Relaxed crystal structures

SrPtO3 (P63cm), relaxed in r2SCAN:
{"group": "P6_3cm", "cell": {"a": 9.328, "c": 5.575}, "sites": [["Sr", "6c", 0.3337, 0, 0.75], ["Pt", "2a", 0, 0, 0.1388], ["Pt", "4b", "1/3", "2/3", 0.8619], ["O", "6c", 0.1588, 0, 0.3915], ["O", "12d", 0.4922, 0.6686, 0.1093]]}

SrPtO3 (Pbca), relaxed in r2SCAN:
{"group": "Pbca", "cell": {"a": 10.634, "b": 9.415, "c": 5.579}, "sites": [["Sr", "8c", 0.3698, 0.5829, 0.7564], ["Pt", "8c", 0.3849, 0.2505, 0.8622], ["O", "8c", 0.3844, 0.4065, 0.1104], ["O", "8c", 0.5053, 0.1714, 0.1088], ["O", "8c", 0.2648, 0.1713, 0.1091]]}

SrIrO3 (Pnma), relaxed in r2SCAN:
{"group": "Pnma", "cell": {"a": 5.201, "b": 5.642, "c": 9.287}, "sites": [["Sr", "4c", 0.2453, 0.25, 0.0855], ["Ir", "4c", 0.3747, 0.25, 0.7495], ["O", "4c", 0.1218, 0.25, 0.5841], ["O", "8d", 0.1228, 0.0101, 0.8316]]}

SrMnO3 (Pnma), relaxed in r2SCAN:
{"group": "Pnma", "cell": {"a": 4.861, "b": 5.498, "c": 9.364}, "sites": [["Sr", "4c", 0.248, 0.25, 0.0845], ["Mn", "4c", 0.1022, 0.25, 0.7496], ["O", "4c", 0.3572, 0.25, 0.595], ["O", "8d", 0.1438, 0.5213, 0.3277]]}

SrPdO3 (Pbca), relaxed in r2SCAN:
{"group": "Pbca", "cell": {"a": 10.712, "b": 9.45, "c": 5.375}, "sites": [["Sr", "8c", 0.3711, 0.5829, 0.7534], ["Pd", "8c", 0.3827, 0.2503, 0.873], ["O", "8c", 0.3824, 0.4082, 0.12], ["O", "8c", 0.5038, 0.1705, 0.1187], ["O", "8c", 0.2618, 0.1708, 0.119]]}

SrPtO3 (Cmcm), relaxed in r2SCAN:
{"group": "Cmcm", "cell": {"a": 3.205, "b": 10.281, "c": 7.56}, "sites": [["Sr", "4c", 0, 0.2483, 0.25], ["Pt", "4a", 0, 0, 0], ["O", "4c", 0, 0.9275, 0.25], ["O", "8f", 0, 0.3786, 0.5436]]}

SrPtO3 (R-3), relaxed in r2SCAN:
{"group": "R-3", "cell": {"a": 5.542, "c": 15.878}, "sites": [["Sr", "6c", 0, 0, 0.3645], ["Pt", "6c", 0, 0, 0.1631], ["O", "18f", 0.3217, 0.037, 0.2347]]}

SrPtO3 (Pnma), relaxed in r2SCAN:
{"group": "Pnma", "cell": {"a": 6.784, "b": 3.233, "c": 11.589}, "sites": [["Sr", "4c", 0.4185, 0.25, 0.8238], ["Pt", "4c", 0.1669, 0.25, 0.056], ["O", "4c", 0.2988, 0.25, 0.2088], ["O", "4c", 0.1723, 0.25, 0.5035], ["O", "4c", 0.0083, 0.25, 0.9015]]}

SrPdO3 (Pnma), relaxed in r2SCAN:
{"group": "Pnma", "cell": {"a": 6.737, "b": 3.2, "c": 11.57}, "sites": [["Sr", "4c", 0.4199, 0.25, 0.8243], ["Pd", "4c", 0.1639, 0.25, 0.056], ["O", "4c", 0.2944, 0.25, 0.2073], ["O", "4c", 0.1735, 0.25, 0.5026], ["O", "4c", 0.012, 0.25, 0.9005]]}
